Relaxed structures from a DFT study of the gas-phase abstraction TaCl5 + SiCl3 → TaCl4 + SiCl4

They can include metastable forms and fragments. Learned potentials proposed many of the starting structures.

The products' complex (8 Cl, 1 Si and 1 Ta atoms, doublet), relaxed in ωB97X-D3(BJ):
10
pbc="F F F"
Ta 1.314 0.834 0.005
Cl -0.721 -0.239 -1.674
Cl 2.046 -1.343 -0.3
Cl 2.378 1.826 -1.764
Cl -0.399 2.368 0.297
Cl 2.62 1.408 1.797
Cl -3.415 -0.198 0.216
Si -1.608 -1.027 -0.007
Cl -0.488 -0.618 1.656
Cl -1.727 -3.012 -0.227
